Relaxed structures from a DFT study of Si2H6 adsorbed on bare Mo(110)

They can include metastable forms and reference structures, such as a clean host or a free molecule. Learned potentials proposed many of the starting structures, and made any amorphous part.

A slab (H6Mo64Si2), relaxed in r2SCAN+rVV10 with the first 32 atoms held:
72
Lattice="10.8912 0 0 -3.6304 10.2683 0 0 0 28" pbc="T T F"
Mo 0.908 1.284 5
Mo 3.63 1.284 5
Mo 6.353 1.284 5
Mo 9.076 1.284 5
Mo 0 3.851 5
Mo 2.723 3.851 5
Mo 5.446 3.851 5
Mo 8.168 3.851 5
Mo -0.908 6.418 5
Mo 1.815 6.418 5
Mo 4.538 6.418 5
Mo 7.261 6.418 5
Mo -1.815 8.985 5
Mo 0.908 8.985 5
Mo 3.63 8.985 5
Mo 6.353 8.985 5
Mo 0 0 7.223
Mo 2.723 0 7.223
Mo 5.446 0 7.223
Mo 8.168 0 7.223
Mo -0.908 2.567 7.223
Mo 1.815 2.567 7.223
Mo 4.538 2.567 7.223
Mo 7.261 2.567 7.223
Mo -1.815 5.134 7.223
Mo 0.908 5.134 7.223
Mo 3.63 5.134 7.223
Mo 6.353 5.134 7.223
Mo -2.723 7.701 7.223
Mo 0 7.701 7.223
Mo 2.723 7.701 7.223
Mo 5.446 7.701 7.223
Mo 6.364 1.305 9.429
Mo -0.018 3.832 9.436
Mo -0.915 6.392 9.438
Mo 0.922 8.973 9.433
Mo 3.632 9.018 9.444
Mo 0.913 1.283 9.454
Mo 3.639 1.279 9.458
Mo 9.085 1.28 9.467
Mo 2.713 3.852 9.455
Mo 5.435 3.857 9.462
Mo 8.163 3.85 9.46
Mo 1.822 6.419 9.454
Mo 4.535 6.438 9.451
Mo 7.262 6.418 9.457
Mo -1.808 8.985 9.469
Mo 6.357 8.98 9.454
Mo 2.676 0.026 11.596
Mo 5.441 0.019 11.627
Mo 1.826 2.55 11.575
Mo 4.538 2.562 11.607
Mo 7.263 2.559 11.572
Mo 9.975 2.559 11.575
Mo 0.867 5.124 11.618
Mo 6.385 5.127 11.603
Mo 9.053 5.139 11.594
Mo -0.048 7.722 11.647
Mo 5.457 7.694 11.6
Mo 8.159 7.708 11.602
Mo 4.555 10.241 11.583
Mo -3.629 10.262 11.601
Mo 3.706 5.066 11.681
Mo 2.762 7.678 11.681
H 5.07 0.228 13.406
H 3.564 4.864 13.511
H 0.936 5.109 13.467
Si 2.326 6.047 13.539
H -0.222 8.036 13.454
Si 1.341 8.758 13.516
H 2.274 6.14 15.021
H 1.313 8.793 15

A slab (H6Mo64Si2), relaxed in r2SCAN+rVV10 with the first 32 atoms held:
72
Lattice="10.8912 0 0 -3.6304 10.2683 0 0 0 28" pbc="T T F"
Mo 0.908 1.284 5
Mo 3.63 1.284 5
Mo 6.353 1.284 5
Mo 9.076 1.284 5
Mo 0 3.851 5
Mo 2.723 3.851 5
Mo 5.446 3.851 5
Mo 8.168 3.851 5
Mo -0.908 6.418 5
Mo 1.815 6.418 5
Mo 4.538 6.418 5
Mo 7.261 6.418 5
Mo -1.815 8.985 5
Mo 0.908 8.985 5
Mo 3.63 8.985 5
Mo 6.353 8.985 5
Mo 0 0 7.223
Mo 2.723 0 7.223
Mo 5.446 0 7.223
Mo 8.168 0 7.223
Mo -0.908 2.567 7.223
Mo 1.815 2.567 7.223
Mo 4.538 2.567 7.223
Mo 7.261 2.567 7.223
Mo -1.815 5.134 7.223
Mo 0.908 5.134 7.223
Mo 3.63 5.134 7.223
Mo 6.353 5.134 7.223
Mo -2.723 7.701 7.223
Mo 0 7.701 7.223
Mo 2.723 7.701 7.223
Mo 5.446 7.701 7.223
Mo 0.891 1.266 9.425
Mo 6.333 1.298 9.436
Mo 2.743 3.836 9.436
Mo 8.185 3.868 9.426
Mo 4.549 6.439 9.426
Mo 0.897 8.963 9.426
Mo 3.625 1.275 9.457
Mo 9.069 1.288 9.473
Mo 0.006 3.846 9.473
Mo 5.451 3.859 9.457
Mo -0.908 6.418 9.459
Mo 1.821 6.413 9.473
Mo 7.26 6.417 9.461
Mo -1.815 8.985 9.461
Mo 3.624 8.989 9.473
Mo 6.354 8.984 9.459
Mo 2.724 0.002 11.579
Mo -0.908 2.567 11.598
Mo 1.804 2.559 11.632
Mo 7.273 2.575 11.633
Mo -1.816 5.136 11.585
Mo 3.634 5.148 11.633
Mo 6.351 5.132 11.579
Mo 0.862 5.166 11.601
Mo -2.723 7.701 11.587
Mo -0.003 7.701 11.585
Mo 2.723 7.701 11.598
Mo 5.448 7.701 11.585
Mo 4.583 10.236 11.601
Mo -3.63 10.266 11.585
Mo 1.811 10.255 11.633
Mo 4.538 2.567 11.77
H 7.611 2.092 13.389
H 1.46 3.043 13.387
H 3.063 5.306 13.388
H 2.383 10.093 13.387
Si 5.983 1.544 13.549
Si 3.092 3.589 13.549
H 6.053 1.495 15.032
H 3.022 3.638 15.031

A slab (H6Mo64Si2), relaxed in rev-vdW-DF2 with the first 32 atoms held:
72
Lattice="10.9054 0 0 -3.6351 10.2817 0 0 0 28.0364" pbc="T T F"
Mo 0.909 1.286 5.007
Mo 3.635 1.286 5.007
Mo 6.361 1.286 5.007
Mo 9.088 1.286 5.007
Mo 0 3.856 5.007
Mo 2.727 3.856 5.007
Mo 5.453 3.856 5.007
Mo 8.179 3.856 5.007
Mo -0.909 6.426 5.007
Mo 1.817 6.426 5.007
Mo 4.544 6.426 5.007
Mo 7.27 6.426 5.007
Mo -1.817 8.997 5.007
Mo 0.909 8.997 5.007
Mo 3.635 8.997 5.007
Mo 6.361 8.997 5.007
Mo 0 0 7.232
Mo 2.727 0 7.232
Mo 5.453 0 7.232
Mo 8.179 0 7.232
Mo -0.909 2.57 7.232
Mo 1.817 2.57 7.232
Mo 4.544 2.57 7.232
Mo 7.27 2.57 7.232
Mo -1.817 5.141 7.232
Mo 0.909 5.141 7.232
Mo 3.635 5.141 7.232
Mo 6.361 5.141 7.232
Mo -2.727 7.711 7.232
Mo 0 7.711 7.232
Mo 2.727 7.711 7.232
Mo 5.453 7.711 7.232
Mo 6.372 1.305 9.437
Mo -0.018 3.838 9.447
Mo -0.913 6.402 9.449
Mo 0.925 8.983 9.445
Mo 0.913 1.285 9.465
Mo 3.644 1.282 9.467
Mo 9.096 1.281 9.478
Mo 2.716 3.859 9.468
Mo 5.444 3.862 9.469
Mo 8.175 3.855 9.47
Mo 1.824 6.427 9.469
Mo 4.539 6.447 9.464
Mo 7.272 6.426 9.467
Mo -1.812 8.996 9.479
Mo 3.633 9.029 9.455
Mo 6.363 8.992 9.465
Mo 2.678 0.03 11.605
Mo 5.446 0.022 11.637
Mo 1.824 2.555 11.589
Mo 4.548 2.562 11.617
Mo 7.271 2.564 11.587
Mo 9.988 2.563 11.591
Mo 0.867 5.131 11.633
Mo 6.396 5.135 11.616
Mo 9.067 5.145 11.609
Mo 5.463 7.708 11.614
Mo 8.167 7.716 11.614
Mo 4.558 10.257 11.597
Mo 7.269 10.276 11.616
Mo 3.724 5.061 11.686
Mo -0.054 7.738 11.657
Mo 2.767 7.68 11.695
H 5.059 0.227 13.424
H 3.585 4.854 13.529
H 0.965 5.109 13.496
H -0.202 8.037 13.483
Si 1.361 8.762 13.542
Si 2.359 6.046 13.568
H 1.346 8.799 15.036
H 2.315 6.139 15.061

A slab (H6Mo64Si2), relaxed in vdW-DF2 with the first 32 atoms held:
72
Lattice="11.1831 0 0 -3.7277 10.5435 0 0 0 28.7504" pbc="T T F"
Mo 0.932 1.318 5.134
Mo 3.727 1.318 5.134
Mo 6.523 1.318 5.134
Mo 9.319 1.318 5.134
Mo 0 3.954 5.134
Mo 2.796 3.954 5.134
Mo 5.592 3.954 5.134
Mo 8.387 3.954 5.134
Mo -0.932 6.59 5.134
Mo 1.864 6.59 5.134
Mo 4.66 6.59 5.134
Mo 7.456 6.59 5.134
Mo -1.864 9.226 5.134
Mo 0.932 9.226 5.134
Mo 3.727 9.226 5.134
Mo 6.523 9.226 5.134
Mo 0 0 7.417
Mo 2.796 0 7.417
Mo 5.592 0 7.417
Mo 8.387 0 7.417
Mo -0.932 2.636 7.417
Mo 1.864 2.636 7.417
Mo 4.66 2.636 7.417
Mo 7.456 2.636 7.417
Mo -1.864 5.272 7.417
Mo 0.932 5.272 7.417
Mo 3.727 5.272 7.417
Mo 6.523 5.272 7.417
Mo -2.796 7.907 7.417
Mo 0 7.907 7.417
Mo 2.796 7.907 7.417
Mo 5.592 7.907 7.417
Mo 0.933 1.322 9.705
Mo 3.741 1.312 9.704
Mo 6.535 1.336 9.679
Mo 9.327 1.314 9.719
Mo -0.019 3.941 9.691
Mo 2.784 3.961 9.714
Mo 5.586 3.958 9.706
Mo 8.387 3.953 9.71
Mo -0.933 6.569 9.697
Mo 1.866 6.589 9.731
Mo 4.65 6.614 9.714
Mo 7.458 6.588 9.709
Mo -1.86 9.223 9.718
Mo 0.954 9.21 9.707
Mo 6.526 9.222 9.707
Mo 3.722 9.26 9.699
Mo 2.73 0.038 11.882
Mo 5.584 0.016 11.947
Mo 1.862 2.622 11.874
Mo 4.671 2.616 11.9
Mo 7.458 2.633 11.883
Mo 10.238 2.625 11.887
Mo 0.881 5.27 11.948
Mo 6.564 5.262 11.908
Mo 9.31 5.276 11.907
Mo 5.595 7.91 11.906
Mo 8.377 7.91 11.906
Mo 4.666 10.515 11.888
Mo 7.447 10.537 11.912
Mo 3.849 5.168 11.974
Mo 2.835 7.859 12.032
Mo -0.069 7.964 11.969
H 5.151 0.066 13.797
H 3.646 4.974 13.859
H 1.124 5.272 13.856
Si 2.499 6.162 13.93
H -0.056 8.342 13.86
Si 1.478 8.951 13.923
H 2.494 6.289 15.41
H 1.561 8.944 15.406

A slab (H6Mo64Si2), relaxed in RPBE with the first 32 atoms held:
72
Lattice="10.9969 0 0 -3.6656 10.3679 0 0 0 28.2716" pbc="T T F"
Mo 0.917 1.297 5.049
Mo 3.665 1.297 5.049
Mo 6.415 1.297 5.049
Mo 9.164 1.297 5.049
Mo 0 3.888 5.049
Mo 2.749 3.888 5.049
Mo 5.499 3.888 5.049
Mo 8.247 3.888 5.049
Mo -0.917 6.48 5.049
Mo 1.833 6.48 5.049
Mo 4.582 6.48 5.049
Mo 7.331 6.48 5.049
Mo -1.833 9.072 5.049
Mo 0.917 9.072 5.049
Mo 3.665 9.072 5.049
Mo 6.415 9.072 5.049
Mo 0 0 7.293
Mo 2.749 0 7.293
Mo 5.499 0 7.293
Mo 8.247 0 7.293
Mo -0.917 2.592 7.293
Mo 1.833 2.592 7.293
Mo 4.582 2.592 7.293
Mo 7.331 2.592 7.293
Mo -1.833 5.184 7.293
Mo 0.917 5.184 7.293
Mo 3.665 5.184 7.293
Mo 6.415 5.184 7.293
Mo -2.749 7.776 7.293
Mo 0 7.776 7.293
Mo 2.749 7.776 7.293
Mo 5.499 7.776 7.293
Mo 0.922 1.294 9.547
Mo 6.426 1.318 9.52
Mo -0.018 3.869 9.529
Mo 2.737 3.89 9.55
Mo -0.922 6.453 9.531
Mo 1.839 6.481 9.55
Mo 4.576 6.503 9.547
Mo 7.333 6.48 9.55
Mo 0.934 9.059 9.527
Mo 3.665 9.107 9.538
Mo 6.418 9.068 9.547
Mo 3.676 1.291 9.551
Mo 9.173 1.292 9.56
Mo 5.486 3.896 9.555
Mo 8.243 3.888 9.552
Mo -1.825 9.07 9.563
Mo 2.702 0.027 11.701
Mo 5.494 0.019 11.739
Mo 1.842 2.575 11.682
Mo 4.585 2.586 11.713
Mo 7.333 2.586 11.678
Mo 10.073 2.584 11.681
Mo 0.878 5.174 11.733
Mo 6.447 5.178 11.71
Mo 9.144 5.189 11.7
Mo 5.509 7.771 11.707
Mo 8.239 7.781 11.708
Mo 4.597 10.343 11.689
Mo 7.332 10.36 11.707
Mo 3.748 5.109 11.79
Mo 2.788 7.746 11.799
Mo -0.05 7.8 11.759
H 5.128 0.217 13.534
H 3.61 4.905 13.636
H 0.966 5.151 13.599
H -0.21 8.117 13.584
Si 1.366 8.833 13.646
Si 2.365 6.095 13.672
H 1.336 8.879 15.142
H 2.324 6.17 15.169

A slab (H6Mo64Si2), relaxed in rev-vdW-DF2 with the first 32 atoms held:
72
Lattice="10.9054 0 0 -3.6351 10.2817 0 0 0 28.0364" pbc="T T F"
Mo 0.909 1.286 5.007
Mo 3.635 1.286 5.007
Mo 6.361 1.286 5.007
Mo 9.088 1.286 5.007
Mo 0 3.856 5.007
Mo 2.727 3.856 5.007
Mo 5.453 3.856 5.007
Mo 8.179 3.856 5.007
Mo -0.909 6.426 5.007
Mo 1.817 6.426 5.007
Mo 4.544 6.426 5.007
Mo 7.27 6.426 5.007
Mo -1.817 8.997 5.007
Mo 0.909 8.997 5.007
Mo 3.635 8.997 5.007
Mo 6.361 8.997 5.007
Mo 0 0 7.232
Mo 2.727 0 7.232
Mo 5.453 0 7.232
Mo 8.179 0 7.232
Mo -0.909 2.57 7.232
Mo 1.817 2.57 7.232
Mo 4.544 2.57 7.232
Mo 7.27 2.57 7.232
Mo -1.817 5.141 7.232
Mo 0.909 5.141 7.232
Mo 3.635 5.141 7.232
Mo 6.361 5.141 7.232
Mo -2.727 7.711 7.232
Mo 0 7.711 7.232
Mo 2.727 7.711 7.232
Mo 5.453 7.711 7.232
Mo 0.894 1.27 9.437
Mo 6.341 1.299 9.447
Mo 2.746 3.841 9.447
Mo 8.194 3.871 9.437
Mo 4.553 6.445 9.437
Mo 0.9 8.977 9.437
Mo 3.63 1.278 9.471
Mo 9.082 1.29 9.482
Mo 0.006 3.85 9.482
Mo 5.458 3.863 9.471
Mo -0.91 6.427 9.469
Mo 1.824 6.422 9.482
Mo 7.269 6.425 9.474
Mo -1.817 8.998 9.474
Mo 3.628 9.001 9.482
Mo 6.363 8.995 9.469
Mo -0.909 2.571 11.608
Mo 1.803 2.564 11.649
Mo 7.285 2.577 11.649
Mo -1.819 5.142 11.603
Mo 6.364 5.144 11.592
Mo 0.862 5.174 11.606
Mo 3.636 5.156 11.649
Mo -2.726 7.711 11.602
Mo -0.002 7.712 11.603
Mo 2.726 7.711 11.608
Mo 5.455 7.71 11.603
Mo 4.59 10.249 11.606
Mo -3.634 10.28 11.603
Mo -0.911 10.278 11.592
Mo 1.817 10.266 11.649
Mo 4.544 2.57 11.762
H 7.573 2.125 13.436
H 1.513 3.018 13.435
H 3.112 5.279 13.435
H 2.341 10.145 13.435
Si 5.954 1.573 13.582
Si 3.133 3.568 13.582
H 5.991 1.548 15.077
H 3.097 3.594 15.077

A slab (H6Mo64Si2), relaxed in vdW-DF2 with the first 32 atoms held:
72
Lattice="11.1831 0 0 -3.7277 10.5435 0 0 0 28.7504" pbc="T T F"
Mo 0.932 1.318 5.134
Mo 3.727 1.318 5.134
Mo 6.523 1.318 5.134
Mo 9.319 1.318 5.134
Mo 0 3.954 5.134
Mo 2.796 3.954 5.134
Mo 5.592 3.954 5.134
Mo 8.387 3.954 5.134
Mo -0.932 6.59 5.134
Mo 1.864 6.59 5.134
Mo 4.66 6.59 5.134
Mo 7.456 6.59 5.134
Mo -1.864 9.226 5.134
Mo 0.932 9.226 5.134
Mo 3.727 9.226 5.134
Mo 6.523 9.226 5.134
Mo 0 0 7.417
Mo 2.796 0 7.417
Mo 5.592 0 7.417
Mo 8.387 0 7.417
Mo -0.932 2.636 7.417
Mo 1.864 2.636 7.417
Mo 4.66 2.636 7.417
Mo 7.456 2.636 7.417
Mo -1.864 5.272 7.417
Mo 0.932 5.272 7.417
Mo 3.727 5.272 7.417
Mo 6.523 5.272 7.417
Mo -2.796 7.907 7.417
Mo 0 7.907 7.417
Mo 2.796 7.907 7.417
Mo 5.592 7.907 7.417
Mo 0.918 1.305 9.681
Mo 3.721 1.308 9.719
Mo 6.5 1.335 9.706
Mo 9.312 1.325 9.723
Mo 0.007 3.947 9.723
Mo 2.819 3.937 9.706
Mo 5.598 3.963 9.719
Mo 8.401 3.966 9.681
Mo -0.937 6.593 9.708
Mo 1.873 6.586 9.723
Mo 4.667 6.607 9.681
Mo 7.455 6.589 9.717
Mo -1.864 9.226 9.717
Mo 0.925 9.208 9.681
Mo 3.719 9.229 9.723
Mo 6.528 9.222 9.708
Mo -0.932 2.636 11.892
Mo 0.868 5.317 11.881
Mo 6.526 5.275 11.881
Mo 9.316 5.273 11.9
Mo -2.796 7.908 11.898
Mo -0.003 7.91 11.9
Mo 2.796 7.908 11.892
Mo 5.594 7.905 11.9
Mo -3.725 10.542 11.9
Mo -0.935 10.54 11.881
Mo 4.723 10.498 11.881
Mo 1.849 2.635 11.963
Mo 7.47 2.637 11.963
Mo 3.724 5.285 11.963
Mo 1.868 10.53 11.963
Mo 4.66 2.636 12.068
H 6.091 0.019 13.83
H 7.603 2.16 13.831
H 1.715 3.113 13.83
H 3.227 5.253 13.83
Si 6.039 1.661 13.958
Si 3.28 3.611 13.958
H 5.972 1.707 15.442
H 3.346 3.564 15.442

A slab (H6Mo64Si2), relaxed in RPBE with the first 32 atoms held:
72
Lattice="10.9969 0 0 -3.6656 10.3679 0 0 0 28.2716" pbc="T T F"
Mo 0.917 1.297 5.049
Mo 3.665 1.297 5.049
Mo 6.415 1.297 5.049
Mo 9.164 1.297 5.049
Mo 0 3.888 5.049
Mo 2.749 3.888 5.049
Mo 5.499 3.888 5.049
Mo 8.247 3.888 5.049
Mo -0.917 6.48 5.049
Mo 1.833 6.48 5.049
Mo 4.582 6.48 5.049
Mo 7.331 6.48 5.049
Mo -1.833 9.072 5.049
Mo 0.917 9.072 5.049
Mo 3.665 9.072 5.049
Mo 6.415 9.072 5.049
Mo 0 0 7.293
Mo 2.749 0 7.293
Mo 5.499 0 7.293
Mo 8.247 0 7.293
Mo -0.917 2.592 7.293
Mo 1.833 2.592 7.293
Mo 4.582 2.592 7.293
Mo 7.331 2.592 7.293
Mo -1.833 5.184 7.293
Mo 0.917 5.184 7.293
Mo 3.665 5.184 7.293
Mo 6.415 5.184 7.293
Mo -2.749 7.776 7.293
Mo 0 7.776 7.293
Mo 2.749 7.776 7.293
Mo 5.499 7.776 7.293
Mo 0.901 1.28 9.519
Mo 6.393 1.311 9.529
Mo 2.771 3.873 9.529
Mo 8.263 3.904 9.52
Mo 4.592 6.5 9.52
Mo 0.907 9.052 9.52
Mo 3.659 1.287 9.553
Mo 9.157 1.302 9.566
Mo 0.007 3.882 9.566
Mo 5.505 3.897 9.553
Mo -0.917 6.48 9.551
Mo 1.841 6.475 9.566
Mo 7.331 6.479 9.555
Mo -1.833 9.072 9.555
Mo 3.658 9.076 9.566
Mo 6.415 9.071 9.551
Mo -0.916 2.592 11.703
Mo -1.834 5.185 11.693
Mo 0.871 5.216 11.699
Mo 6.416 5.185 11.685
Mo -2.749 7.776 11.693
Mo -0.001 7.776 11.693
Mo 2.749 7.776 11.703
Mo 5.5 7.775 11.693
Mo 4.628 10.335 11.698
Mo -3.665 10.367 11.693
Mo -0.917 10.367 11.685
Mo 1.82 2.589 11.752
Mo 7.344 2.595 11.752
Mo 3.664 5.197 11.752
Mo 1.834 10.355 11.752
Mo 4.582 2.592 11.867
H 7.622 2.172 13.55
H 1.541 3.01 13.549
H 3.17 5.319 13.549
H 2.325 10.234 13.549
Si 6.003 1.587 13.686
Si 3.16 3.597 13.685
H 6.049 1.555 15.184
H 3.115 3.629 15.184
